Relaxed structures from a DFT study of IrH(PF3)2 adsorbed on Si-terminated IrSi(011) (axes b < a < c)

They can include metastable forms and reference structures, such as a clean host or a free molecule. Learned potentials proposed many of the starting structures, and made any amorphous part.

A slab (F6HIr49P2Si48), relaxed in rev-vdW-DF2 with the first 48 atoms held:
106
Lattice="13.176 0 0 -5.5698 11.9409 0 0 0 25" pbc="T T F"
Si 6.923 2.416 6
Si -0.296 2.818 6
Si 2.237 5.401 6
Si 8.194 5.803 6
Si -2.449 8.386 6
Si 3.507 8.788 6
Si 6.04 11.371 6
Si -1.179 11.774 6
Ir 0.398 0.6 6.788
Ir 4.62 2.107 6.788
Ir 8.888 3.585 6.788
Ir -0.066 5.092 6.788
Ir 4.201 6.571 6.788
Ir 8.423 8.078 6.788
Ir -0.485 9.556 6.788
Ir 3.737 11.063 6.788
Ir 6.696 0.194 7.05
Ir 10.963 1.672 7.05
Ir 2.009 3.179 7.05
Ir 6.277 4.657 7.05
Ir -2.677 6.164 7.05
Ir 1.59 7.643 7.05
Ir 5.812 9.15 7.05
Ir -3.096 10.628 7.05
Si 2.703 0.961 7.837
Si 8.66 1.364 7.837
Si 11.193 3.947 7.837
Si 3.973 4.349 7.837
Si 6.506 6.932 7.837
Si -0.713 7.334 7.837
Si 1.82 9.917 7.837
Si 7.777 10.319 7.837
Si 12.434 0.724 8.916
Si 5.215 1.126 8.916
Si 7.747 3.709 8.916
Si 0.528 4.111 8.916
Si 3.061 6.694 8.916
Si 9.018 7.096 8.916
Si -1.625 9.68 8.916
Si 4.331 10.082 8.916
Ir 10.131 0.415 9.704
Ir 1.222 1.894 9.704
Ir 5.444 3.401 9.704
Ir 9.712 4.879 9.704
Ir 0.758 6.386 9.704
Ir 5.025 7.864 9.704
Ir -3.929 9.371 9.704
Ir 0.339 10.849 9.704
Ir 7.523 1.5 9.912
Ir -1.366 2.982 9.928
Ir 2.832 4.485 9.905
Ir 7.113 5.955 9.908
Ir -1.854 7.482 9.915
Ir 2.428 8.943 9.902
Ir 6.637 10.455 9.911
Ir -2.261 11.924 9.905
Si 3.513 2.262 10.724
Si 9.503 2.646 10.731
Si -1.175 5.276 10.691
Si 4.811 5.634 10.723
Si 7.311 8.236 10.726
Si 0.149 8.613 10.71
Si 2.626 11.221 10.739
Si -4.554 11.595 10.729
Si 0.075 2.061 11.87
Si 6.106 2.448 11.876
Si 8.595 5.059 11.905
Si 1.391 5.44 11.898
Si 3.889 8.072 11.875
Si -3.266 8.416 11.857
Si -0.791 11.069 11.88
Si 5.23 11.396 11.884
Ir 10.932 1.782 12.544
Ir 2.132 3.222 12.537
Ir 6.263 4.794 12.549
Ir -2.537 6.203 12.501
Ir 6.827 0.238 12.581
Ir 1.582 7.777 12.553
Ir 5.943 9.19 12.576
Ir -3.098 10.759 12.564
Ir -0.559 4.235 12.694
Ir -1.029 8.799 12.724
Ir 4.171 1.309 12.787
Ir 8.335 2.826 12.769
Ir 3.652 5.821 12.776
Ir 7.972 7.266 12.769
Ir 3.288 10.252 12.789
Ir 7.474 11.779 12.785
Si 9.08 0.588 13.419
Si 1.84 1.01 13.407
Si 4.38 3.593 13.399
Si 5.632 6.977 13.403
Si 8.202 9.543 13.408
Si 0.94 9.953 13.402
Si -0.288 6.597 13.495
Si 10.291 3.915 13.57
Ir -1.691 5.289 15.026
H -0.36 6.458 15.214
F -0.116 2.594 16.021
F 8.445 6.05 15.976
P 9.977 6.33 16.217
F -3.256 7.906 16.18
P -0.931 3.853 16.499
F 11.209 3.108 17.422
F 0.056 4.339 17.626
F 9.977 6.151 17.784

A slab (F6HIr49P2Si48), relaxed in rev-vdW-DF2 with the first 48 atoms held:
106
Lattice="13.176 0 0 -5.5698 11.9409 0 0 0 25" pbc="T T F"
Si 6.923 2.416 6
Si -0.296 2.818 6
Si 2.237 5.401 6
Si 8.194 5.803 6
Si -2.449 8.386 6
Si 3.507 8.788 6
Si 6.04 11.371 6
Si -1.179 11.774 6
Ir 0.398 0.6 6.788
Ir 4.62 2.107 6.788
Ir 8.888 3.585 6.788
Ir -0.066 5.092 6.788
Ir 4.201 6.571 6.788
Ir 8.423 8.078 6.788
Ir -0.485 9.556 6.788
Ir 3.737 11.063 6.788
Ir 6.696 0.194 7.05
Ir 10.963 1.672 7.05
Ir 2.009 3.179 7.05
Ir 6.277 4.657 7.05
Ir -2.677 6.164 7.05
Ir 1.59 7.643 7.05
Ir 5.812 9.15 7.05
Ir -3.096 10.628 7.05
Si 2.703 0.961 7.837
Si 8.66 1.364 7.837
Si 11.193 3.947 7.837
Si 3.973 4.349 7.837
Si 6.506 6.932 7.837
Si -0.713 7.334 7.837
Si 1.82 9.917 7.837
Si 7.777 10.319 7.837
Si 12.434 0.724 8.916
Si 5.215 1.126 8.916
Si 7.747 3.709 8.916
Si 0.528 4.111 8.916
Si 3.061 6.694 8.916
Si 9.018 7.096 8.916
Si -1.625 9.68 8.916
Si 4.331 10.082 8.916
Ir 10.131 0.415 9.704
Ir 1.222 1.894 9.704
Ir 5.444 3.401 9.704
Ir 9.712 4.879 9.704
Ir 0.758 6.386 9.704
Ir 5.025 7.864 9.704
Ir -3.929 9.371 9.704
Ir 0.339 10.849 9.704
Ir 7.526 1.516 9.929
Ir -1.367 2.975 9.916
Ir 2.832 4.485 9.904
Ir 7.114 5.955 9.905
Ir -1.853 7.474 9.902
Ir 2.423 8.944 9.911
Ir 6.637 10.455 9.909
Ir -2.263 11.927 9.912
Si 3.502 2.267 10.731
Si 9.523 2.664 10.695
Si -1.19 5.269 10.711
Si 4.81 5.634 10.725
Si 7.319 8.234 10.727
Si 0.129 8.616 10.742
Si 2.623 11.223 10.73
Si -4.558 11.6 10.733
Si 0.078 2.095 11.858
Si 6.079 2.435 11.868
Si 8.599 5.05 11.903
Si 1.441 5.463 11.878
Si 3.888 8.069 11.879
Si -3.255 8.437 11.876
Si -0.81 11.056 11.885
Si 5.211 11.419 11.9
Ir 10.934 1.811 12.496
Ir 6.268 4.789 12.536
Ir 6.81 0.216 12.551
Ir 2.134 3.24 12.563
Ir -2.547 6.22 12.561
Ir 1.582 7.788 12.588
Ir 5.95 9.2 12.557
Ir -3.11 10.77 12.582
Ir 8.308 2.772 12.698
Ir -0.516 4.287 12.722
Ir 4.158 1.31 12.79
Ir 3.674 5.832 12.79
Ir 7.985 7.266 12.778
Ir -1.026 8.812 12.793
Ir 3.288 10.252 12.768
Ir 7.466 11.797 12.784
Si 1.825 1.027 13.41
Si 4.387 3.593 13.411
Si -0.301 6.559 13.402
Si 5.657 6.983 13.399
Si 8.193 9.552 13.409
Si 0.945 9.976 13.421
Si 9.027 0.562 13.529
Si 10.36 4.051 13.536
Ir 9.795 2.337 15.021
H 9.245 0.665 15.243
F -0.264 2.854 15.888
F 8.007 4.826 16.168
P 11.58 2.1 16.269
P 8.335 3.297 16.347
F 6.856 2.754 16.354
F 12.194 0.66 16.454
F 11.531 2.514 17.787
F 8.573 3.31 17.903

A slab (F6HIr49P2Si48), relaxed in rev-vdW-DF2 with the first 48 atoms held:
106
Lattice="13.176 0 0 -5.5698 11.9409 0 0 0 25" pbc="T T F"
Si 6.923 2.416 6
Si -0.296 2.818 6
Si 2.237 5.401 6
Si 8.194 5.803 6
Si -2.449 8.386 6
Si 3.507 8.788 6
Si 6.04 11.371 6
Si -1.179 11.774 6
Ir 0.398 0.6 6.788
Ir 4.62 2.107 6.788
Ir 8.888 3.585 6.788
Ir -0.066 5.092 6.788
Ir 4.201 6.571 6.788
Ir 8.423 8.078 6.788
Ir -0.485 9.556 6.788
Ir 3.737 11.063 6.788
Ir 6.696 0.194 7.05
Ir 10.963 1.672 7.05
Ir 2.009 3.179 7.05
Ir 6.277 4.657 7.05
Ir -2.677 6.164 7.05
Ir 1.59 7.643 7.05
Ir 5.812 9.15 7.05
Ir -3.096 10.628 7.05
Si 2.703 0.961 7.837
Si 8.66 1.364 7.837
Si 11.193 3.947 7.837
Si 3.973 4.349 7.837
Si 6.506 6.932 7.837
Si -0.713 7.334 7.837
Si 1.82 9.917 7.837
Si 7.777 10.319 7.837
Si 12.434 0.724 8.916
Si 5.215 1.126 8.916
Si 7.747 3.709 8.916
Si 0.528 4.111 8.916
Si 3.061 6.694 8.916
Si 9.018 7.096 8.916
Si -1.625 9.68 8.916
Si 4.331 10.082 8.916
Ir 10.131 0.415 9.704
Ir 1.222 1.894 9.704
Ir 5.444 3.401 9.704
Ir 9.712 4.879 9.704
Ir 0.758 6.386 9.704
Ir 5.025 7.864 9.704
Ir -3.929 9.371 9.704
Ir 0.339 10.849 9.704
Ir 7.524 1.5 9.912
Ir -1.366 2.983 9.928
Ir 2.832 4.485 9.905
Ir 7.113 5.955 9.908
Ir -1.854 7.482 9.915
Ir 2.428 8.943 9.902
Ir 6.637 10.455 9.911
Ir -2.261 11.925 9.905
Si 3.514 2.262 10.725
Si 9.504 2.646 10.732
Si -1.175 5.277 10.692
Si 4.811 5.635 10.724
Si 7.311 8.236 10.727
Si 0.149 8.613 10.711
Si 2.626 11.221 10.74
Si -4.553 11.595 10.73
Si 0.077 2.063 11.87
Si 6.107 2.45 11.877
Si 8.596 5.061 11.905
Si 1.392 5.442 11.898
Si 3.891 8.074 11.875
Si -3.265 8.419 11.857
Si -0.79 11.072 11.88
Si 5.232 11.399 11.885
Ir 10.933 1.785 12.546
Ir 2.133 3.224 12.538
Ir 6.264 4.796 12.55
Ir -2.535 6.205 12.501
Ir 6.828 0.241 12.583
Ir 1.583 7.779 12.554
Ir 5.944 9.192 12.578
Ir -3.096 10.761 12.566
Ir -0.556 4.237 12.696
Ir -1.027 8.802 12.725
Ir 4.172 1.312 12.789
Ir 8.337 2.828 12.771
Ir 3.653 5.824 12.777
Ir 7.973 7.269 12.77
Ir 3.29 10.254 12.79
Ir 7.475 11.782 12.787
Si 9.081 0.59 13.42
Si 1.841 1.012 13.407
Si 4.381 3.595 13.399
Si 5.634 6.979 13.404
Si 8.203 9.545 13.408
Si 0.941 9.956 13.403
Si -0.286 6.599 13.496
Si 10.292 3.918 13.572
Ir -1.69 5.292 15.027
H -0.356 6.46 15.214
F -0.148 2.575 16.013
F 8.446 6.066 15.963
P 9.979 6.335 16.216
F -3.244 7.911 16.187
P -0.924 3.855 16.497
F 11.224 3.142 17.454
F 0.101 4.333 17.594
F 9.966 6.146 17.781

A slab (F6HIr49P2Si48), relaxed in rev-vdW-DF2 with the first 48 atoms held:
106
Lattice="13.176 0 0 -5.5698 11.9409 0 0 0 25" pbc="T T F"
Si 6.923 2.416 6
Si -0.296 2.818 6
Si 2.237 5.401 6
Si 8.194 5.803 6
Si -2.449 8.386 6
Si 3.507 8.788 6
Si 6.04 11.371 6
Si -1.179 11.774 6
Ir 0.398 0.6 6.788
Ir 4.62 2.107 6.788
Ir 8.888 3.585 6.788
Ir -0.066 5.092 6.788
Ir 4.201 6.571 6.788
Ir 8.423 8.078 6.788
Ir -0.485 9.556 6.788
Ir 3.737 11.063 6.788
Ir 6.696 0.194 7.05
Ir 10.963 1.672 7.05
Ir 2.009 3.179 7.05
Ir 6.277 4.657 7.05
Ir -2.677 6.164 7.05
Ir 1.59 7.643 7.05
Ir 5.812 9.15 7.05
Ir -3.096 10.628 7.05
Si 2.703 0.961 7.837
Si 8.66 1.364 7.837
Si 11.193 3.947 7.837
Si 3.973 4.349 7.837
Si 6.506 6.932 7.837
Si -0.713 7.334 7.837
Si 1.82 9.917 7.837
Si 7.777 10.319 7.837
Si 12.434 0.724 8.916
Si 5.215 1.126 8.916
Si 7.747 3.709 8.916
Si 0.528 4.111 8.916
Si 3.061 6.694 8.916
Si 9.018 7.096 8.916
Si -1.625 9.68 8.916
Si 4.331 10.082 8.916
Ir 10.131 0.415 9.704
Ir 1.222 1.894 9.704
Ir 5.444 3.401 9.704
Ir 9.712 4.879 9.704
Ir 0.758 6.386 9.704
Ir 5.025 7.864 9.704
Ir -3.929 9.371 9.704
Ir 0.339 10.849 9.704
Ir 7.518 1.499 9.905
Ir -1.377 2.97 9.906
Ir 2.834 4.489 9.902
Ir 7.11 5.96 9.912
Ir -1.855 7.471 9.908
Ir 2.424 8.941 9.911
Ir 6.643 10.473 9.931
Ir -2.25 11.931 9.915
Si 3.498 2.284 10.709
Si 9.496 2.648 10.727
Si -1.172 5.25 10.724
Si 4.814 5.631 10.741
Si 7.313 8.238 10.732
Si 0.128 8.615 10.728
Si 2.618 11.223 10.73
Si -4.533 11.614 10.691
Si 0.096 2.069 11.898
Si 6.124 2.473 11.879
Si 8.57 5.078 11.877
Si 1.427 5.447 11.875
Si 3.872 8.067 11.884
Si -3.293 8.438 11.907
Si -0.805 11.047 11.857
Si 5.195 11.39 11.87
Ir 10.95 1.802 12.543
Ir 5.926 9.168 12.54
Ir -3.12 10.774 12.503
Ir 6.816 0.25 12.565
Ir 2.136 3.23 12.552
Ir 6.263 4.798 12.584
Ir -2.546 6.212 12.55
Ir 1.572 7.781 12.58
Ir 4.167 1.298 12.723
Ir 7.432 11.733 12.691
Ir 8.356 2.844 12.79
Ir -0.512 4.28 12.776
Ir 3.656 5.823 12.791
Ir 7.97 7.259 12.772
Ir -1.029 8.806 12.771
Ir 3.271 10.262 12.786
Si 9.069 0.603 13.411
Si 4.379 3.569 13.402
Si 10.338 3.998 13.4
Si -0.302 6.564 13.405
Si 5.627 6.987 13.42
Si 0.937 9.977 13.409
Si 1.859 1.037 13.49
Si 8.129 9.493 13.576
Ir -4.318 11.169 15.025
H 1.782 0.916 15.211
F -2.363 8.723 15.976
F 5.756 10.845 16.024
P -2.76 10.226 16.235
F -1.307 10.84 16.22
P 7.178 11.393 16.421
F 12.308 0.902 16.853
F -2.936 10.129 17.797
F 7.264 10.748 17.855
